Relaxed point defects in Cu2P7 (C2/m)

Each is one defect in a periodic cell, named by the atoms that it adds and removes. Nearby atoms may have rearranged, and its site needn't be the most stable one. Unless it was free, the lattice is the bulk crystal's, which may come from another functional.

Hf in place of one P atom (Cu24HfP83, charge -1, atomic moments summing to 1.1 μB), loosely relaxed in r2SCAN:
108
Lattice="-6.3229 10.8644 -0.0012 -6.3229 -10.8644 -0.0012 -4.4103 0 13.9659" pbc="T T T"
P -11.54 -1.927 0.234
P -5.221 -1.724 0.238
P -5.218 -5.515 0.275
P -5.243 1.683 0.258
P -5.233 5.526 0.254
Cu -8.432 -3.628 0.442
Cu -2.107 -0.023 0.428
P -11.635 1.823 0.384
Cu -8.469 3.621 0.49
P -8.392 -7.282 0.592
P -8.463 -0.003 0.61
P -8.446 7.242 0.596
P -11.865 -2.471 2.347
P -5.643 -5.823 2.403
P -5.501 -1.18 2.354
P -5.582 1.094 2.36
P -5.553 6.114 2.353
Hf -6.205 -8.302 2.804
Cu -8.808 -7.217 2.815
P -8.529 -3.593 2.837
P -2.17 0.095 2.806
Cu -8.74 0.024 2.868
P -8.636 3.595 2.881
Cu -8.705 7.243 2.859
P -9.896 -5.283 3.111
P -9.899 -1.901 3.122
P -3.519 -1.683 3.119
P -3.623 1.712 3.12
P -10.037 1.872 3.109
P -9.922 5.366 3.108
P -7.513 -7.331 4.926
Cu -13.713 0.04 4.885
Cu -7.466 3.627 4.941
Cu -7.439 -3.613 4.963
P -7.516 -0.002 4.962
P -7.505 7.24 4.953
P -4.171 -1.748 5.248
P -10.502 1.839 5.244
P -10.519 5.402 5.241
P -10.499 -5.38 5.254
P -10.523 -1.869 5.262
P -4.214 1.751 5.266
P -5.261 -3.607 5.692
P -11.581 -0.001 5.713
P -5.276 3.627 5.661
P -8.374 -5.481 5.845
P -8.429 -9.049 5.905
P -8.414 -1.775 5.89
P -8.389 1.78 5.888
Cu -11.726 3.6 5.92
P -8.411 5.467 5.883
P -8.379 9.029 5.87
Cu -11.735 -3.63 5.955
Cu -5.413 -0.013 5.963
P -8.607 -5.47 8.04
Cu -5.29 -3.63 8.007
Cu -11.617 -0.002 8.023
Cu -5.288 3.631 7.981
P -8.652 -9.016 8.092
P -8.627 -1.777 8.068
P -8.607 1.774 8.056
P -8.628 5.465 8.06
P -8.604 9.031 8.056
P -11.751 -3.633 8.275
P -5.441 -0.007 8.281
P -11.765 3.604 8.259
P -6.51 -5.396 8.696
P -6.516 -1.872 8.687
P -12.824 -1.768 8.698
P -12.858 1.749 8.699
P -6.504 1.867 8.686
P -6.519 5.375 8.689
P -9.52 -7.222 8.995
Cu -9.568 -3.631 8.981
P -9.506 0.005 8.998
Cu -3.264 -0.01 8.989
Cu -9.58 3.612 8.979
P -9.506 7.253 8.981
P -7.158 -5.342 10.84
P -7.137 -1.933 10.823
P -13.464 -1.702 10.833
P -13.484 1.696 10.842
P -7.126 1.925 10.825
P -7.141 5.317 10.83
P -8.501 -3.625 11.102
P -14.836 -0.012 11.109
Cu -8.295 -0.002 11.092
P -8.497 3.616 11.116
Cu -8.315 7.239 11.083
Cu -8.345 -7.253 11.163
P -11.49 -6.099 11.597
P -5.167 -2.507 11.586
P -11.494 -1.134 11.601
P -11.511 1.144 11.61
P -5.154 2.513 11.568
P -11.505 6.083 11.602
P -8.596 -0.011 13.351
P -8.592 7.226 13.35
P -8.663 -7.309 13.453
Cu -8.6 -3.634 13.489
Cu -14.949 -0.007 13.496
Cu -8.602 3.602 13.524
P -11.781 -5.533 13.713
P -5.48 -1.932 13.693
P -11.812 -1.703 13.712
P -11.833 1.709 13.717
P -5.456 1.865 13.668
P -11.826 5.52 13.714

Hf in place of one P atom (Cu24HfP83, charge +1), loosely relaxed in r2SCAN:
108
Lattice="-6.3229 10.8644 -0.0012 -6.3229 -10.8644 -0.0012 -4.4103 0 13.9659" pbc="T T T"
P -11.552 -1.945 0.236
P -5.236 -1.721 0.249
P -5.253 -5.55 0.316
P -5.253 1.685 0.261
P -5.242 5.524 0.253
Cu -8.443 -3.628 0.447
Cu -2.103 -0.004 0.436
P -11.647 1.824 0.374
Cu -8.466 3.615 0.484
P -8.429 -7.285 0.585
P -8.474 0.009 0.609
P -8.456 7.226 0.598
P -11.864 -2.496 2.349
P -5.646 -5.953 2.433
P -5.506 -1.164 2.363
P -5.592 1.112 2.367
P -5.553 6.088 2.357
Hf -6.231 -8.525 2.83
Cu -8.714 -7.237 2.836
P -8.522 -3.608 2.84
P -2.216 0.084 2.812
Cu -8.732 0.01 2.872
P -8.639 3.586 2.865
Cu -8.721 7.222 2.858
P -9.886 -5.303 3.114
P -9.896 -1.922 3.114
P -3.528 -1.705 3.119
P -3.633 1.726 3.131
P -10.011 1.875 3.137
P -9.95 5.34 3.13
Cu -13.712 0.074 4.873
Cu -7.473 3.634 4.934
P -7.519 7.24 4.946
P -7.526 -7.282 4.974
Cu -7.438 -3.596 4.962
P -7.525 0.004 4.964
P -10.513 -5.372 5.249
P -10.532 -1.865 5.25
P -4.169 -1.732 5.255
P -4.23 1.771 5.277
P -10.489 1.864 5.274
P -10.529 5.406 5.266
P -5.264 -3.592 5.69
P -11.583 0.022 5.696
P -5.291 3.641 5.673
P -8.448 -9.035 5.915
P -8.399 -5.435 5.867
P -8.429 -1.766 5.896
P -8.375 1.792 5.897
Cu -11.745 3.607 5.929
P -8.418 5.471 5.893
P -8.374 9.042 5.865
Cu -11.748 -3.622 5.95
Cu -5.42 -0.003 5.967
Cu -5.294 -3.623 8.01
Cu -11.632 0.007 8.015
Cu -5.294 3.632 7.992
P -8.647 -9.012 8.094
P -8.615 -5.463 8.053
P -8.637 -1.768 8.073
P -8.614 1.782 8.066
P -8.63 5.47 8.07
P -8.603 9.042 8.053
P -11.758 -3.631 8.271
P -5.454 -0.008 8.286
P -11.769 3.612 8.274
P -6.517 -5.386 8.704
P -6.529 -1.873 8.694
P -12.827 -1.764 8.696
P -12.857 1.757 8.704
P -6.51 1.868 8.688
P -6.52 5.378 8.695
P -9.526 -7.223 8.995
Cu -9.582 -3.622 8.988
P -9.523 0.012 8.996
Cu -3.276 -0.004 8.99
Cu -9.586 3.619 8.986
P -9.51 7.262 8.976
P -7.164 -5.343 10.849
P -7.152 -1.935 10.833
P -13.47 -1.699 10.833
P -13.481 1.696 10.847
P -7.136 1.923 10.826
P -7.146 5.32 10.836
P -8.518 -3.634 11.113
P -14.842 -0.004 11.107
Cu -8.301 -0.002 11.102
P -8.501 3.619 11.121
Cu -8.322 7.244 11.078
Cu -8.346 -7.258 11.174
P -11.5 -6.102 11.616
P -5.18 -2.502 11.595
P -11.502 -1.139 11.61
P -11.506 1.14 11.608
P -5.157 2.5 11.563
P -11.505 6.085 11.601
P -8.597 7.219 13.345
P -8.605 -0.01 13.36
P -8.661 -7.32 13.474
Cu -8.627 -3.652 13.523
Cu -14.959 -0.019 13.499
Cu -8.627 3.604 13.519
P -5.478 1.878 13.649
P -11.807 -5.539 13.727
P -5.492 -1.94 13.704
P -11.828 -1.701 13.719
P -11.835 1.709 13.71
P -11.83 5.516 13.71

Hf in place of one P atom (Cu24HfP83, atomic moments summing to 0.6 μB), loosely relaxed in r2SCAN:
108
Lattice="-6.3229 10.8644 -0.0012 -6.3229 -10.8644 -0.0012 -4.4103 0 13.9659" pbc="T T T"
P -11.551 -1.935 0.239
P -5.235 -1.722 0.242
P -5.223 -5.518 0.265
P -5.25 1.687 0.255
P -5.241 5.524 0.255
Cu -8.437 -3.629 0.446
Cu -2.129 -0.03 0.432
P -11.652 1.842 0.403
Cu -8.47 3.616 0.483
P -8.407 -7.277 0.596
P -8.473 0.003 0.608
P -8.451 7.238 0.598
P -5.63 -5.861 2.39
P -11.87 -2.487 2.351
P -5.519 -1.169 2.356
P -5.587 1.106 2.358
P -5.56 6.098 2.356
Hf -6.191 -8.322 2.824
Cu -8.781 -7.24 2.837
P -8.531 -3.605 2.841
P -2.218 0.047 2.809
Cu -8.732 0.009 2.872
P -8.633 3.592 2.873
Cu -8.721 7.23 2.86
P -9.9 -5.295 3.12
P -9.902 -1.917 3.12
P -3.549 -1.709 3.131
P -3.627 1.696 3.128
P -9.995 1.876 3.134
P -9.943 5.357 3.127
Cu -13.727 0.048 4.881
Cu -7.473 3.63 4.944
P -7.529 -7.295 4.978
Cu -7.443 -3.601 4.965
P -7.522 0.001 4.965
P -7.519 7.24 4.953
P -10.515 -5.376 5.257
P -10.53 -1.873 5.259
P -4.183 -1.748 5.262
P -4.23 1.757 5.271
P -10.5 1.851 5.266
P -10.53 5.402 5.26
P -5.271 -3.606 5.701
P -11.587 0.003 5.697
P -5.288 3.631 5.669
P -8.45 -9.049 5.913
P -8.396 -5.45 5.863
P -8.426 -1.767 5.896
P -8.388 1.785 5.899
Cu -11.74 3.6 5.936
P -8.419 5.47 5.892
P -8.39 9.029 5.875
Cu -11.75 -3.627 5.96
Cu -5.422 -0.01 5.968
P -8.613 -5.471 8.05
Cu -5.296 -3.626 8.016
Cu -11.629 -0.005 8.014
Cu -5.295 3.628 7.989
P -8.646 -9.017 8.092
P -8.633 -1.775 8.072
P -8.612 1.777 8.068
P -8.633 5.468 8.068
P -8.607 9.032 8.061
P -11.758 -3.634 8.28
P -5.448 -0.005 8.286
P -11.77 3.605 8.274
P -6.515 -5.393 8.703
P -6.523 -1.87 8.692
P -12.83 -1.768 8.703
P -12.856 1.747 8.702
P -6.51 1.866 8.695
P -6.523 5.374 8.695
P -9.526 -7.229 8.994
Cu -9.574 -3.629 8.985
P -9.517 0.005 8.997
Cu -3.27 -0.007 8.99
Cu -9.586 3.615 8.985
P -9.512 7.255 8.985
P -7.163 -5.343 10.846
P -7.144 -1.934 10.828
P -13.474 -1.7 10.839
P -13.485 1.692 10.844
P -7.129 1.923 10.835
P -7.144 5.317 10.836
P -8.509 -3.627 11.104
P -14.846 -0.007 11.115
Cu -8.301 -0.002 11.093
P -8.5 3.616 11.12
Cu -8.321 7.238 11.086
Cu -8.345 -7.259 11.162
P -11.496 -6.109 11.604
P -5.174 -2.507 11.592
P -11.503 -1.14 11.607
P -11.511 1.139 11.607
P -5.155 2.5 11.581
P -11.507 6.081 11.604
P -8.612 -0.012 13.35
P -8.597 7.223 13.354
P -8.661 -7.312 13.454
Cu -8.605 -3.632 13.495
Cu -14.969 -0.002 13.511
Cu -8.612 3.606 13.523
P -11.788 -5.533 13.715
P -5.49 -1.933 13.697
P -11.826 -1.702 13.716
P -11.837 1.708 13.711
P -5.47 1.864 13.679
P -11.831 5.518 13.714

Hf in place of one P atom (Cu24HfP83, charge -2, atomic moments summing to 0.6 μB), loosely relaxed in r2SCAN:
108
Lattice="-6.3229 10.8644 -0.0012 -6.3229 -10.8644 -0.0012 -4.4103 0 13.9659" pbc="T T T"
P -11.538 -1.931 0.239
P -5.226 -1.721 0.243
P -5.204 -5.506 0.265
P -5.239 1.687 0.258
P -5.236 5.526 0.259
Cu -8.43 -3.622 0.432
Cu -2.118 -0.035 0.414
P -11.64 1.806 0.399
Cu -8.472 3.62 0.504
P -8.364 -7.271 0.589
P -8.47 -0.001 0.615
P -8.449 7.245 0.603
P -5.671 -5.769 2.398
P -11.865 -2.465 2.351
P -5.507 -1.181 2.36
P -5.566 1.099 2.363
P -5.549 6.116 2.36
Hf -6.234 -8.243 2.781
Cu -8.825 -7.207 2.791
P -8.519 -3.581 2.821
P -2.134 0.092 2.778
Cu -8.742 0.03 2.874
P -8.668 3.596 2.886
Cu -8.721 7.242 2.863
P -9.886 -5.268 3.107
P -9.895 -1.902 3.125
P -3.522 -1.672 3.116
P -3.596 1.703 3.11
P -10.048 1.877 3.135
P -9.955 5.377 3.115
Cu -13.683 0.046 4.84
P -7.464 -7.403 4.868
Cu -7.47 3.624 4.936
Cu -7.437 -3.628 4.962
P -7.508 -0.006 4.968
P -7.506 7.243 4.957
P -4.168 -1.757 5.246
P -10.476 -5.392 5.251
P -10.512 -1.867 5.272
P -4.173 1.746 5.261
P -10.5 1.836 5.266
P -10.525 5.402 5.256
P -5.264 3.614 5.649
P -5.263 -3.61 5.705
P -11.581 -0.01 5.72
P -8.347 -5.518 5.834
P -8.38 -9.062 5.899
Cu -11.725 -3.638 5.941
P -8.397 -1.787 5.886
P -8.388 1.776 5.894
Cu -11.711 3.602 5.937
P -8.409 5.47 5.875
P -8.37 9.045 5.865
Cu -5.397 -0.01 5.958
Cu -5.301 -3.629 8.021
Cu -11.629 0.008 8.027
Cu -5.29 3.624 7.97
P -8.691 -9.01 8.106
P -8.632 -5.476 8.051
P -8.633 -1.778 8.064
P -8.607 1.777 8.063
P -8.632 5.467 8.056
P -8.617 9.024 8.054
P -11.76 -3.632 8.266
P -5.429 -0.008 8.275
P -11.778 3.611 8.262
P -6.532 -5.396 8.699
P -6.521 -1.863 8.687
P -12.833 -1.766 8.692
P -12.889 1.759 8.704
P -6.503 1.86 8.685
P -6.522 5.369 8.68
P -9.532 -7.211 9.024
Cu -9.576 -3.628 8.987
P -9.51 0.007 8.996
Cu -3.261 -0.02 9.007
Cu -9.589 3.614 8.986
P -9.511 7.25 8.989
P -7.172 -5.337 10.841
P -7.137 -1.931 10.824
P -13.464 -1.708 10.833
P -13.498 1.691 10.847
P -7.123 1.929 10.824
P -7.139 5.314 10.823
P -8.507 -3.612 11.106
P -14.838 -0.027 11.121
Cu -8.295 0.002 11.09
P -8.497 3.617 11.121
Cu -8.314 7.231 11.086
Cu -8.343 -7.25 11.185
P -11.487 -6.106 11.584
P -5.167 -2.51 11.586
P -11.493 -1.134 11.596
P -11.522 1.146 11.613
P -5.149 2.508 11.566
P -11.518 6.08 11.605
P -8.604 -0.012 13.346
P -8.594 7.221 13.351
P -8.668 -7.317 13.466
Cu -8.597 -3.624 13.482
Cu -14.954 -0.016 13.499
Cu -8.589 3.605 13.53
P -11.766 -5.522 13.695
P -5.479 -1.936 13.692
P -11.815 -1.696 13.708
P -11.832 1.709 13.724
P -5.447 1.86 13.672
P -11.831 5.52 13.72
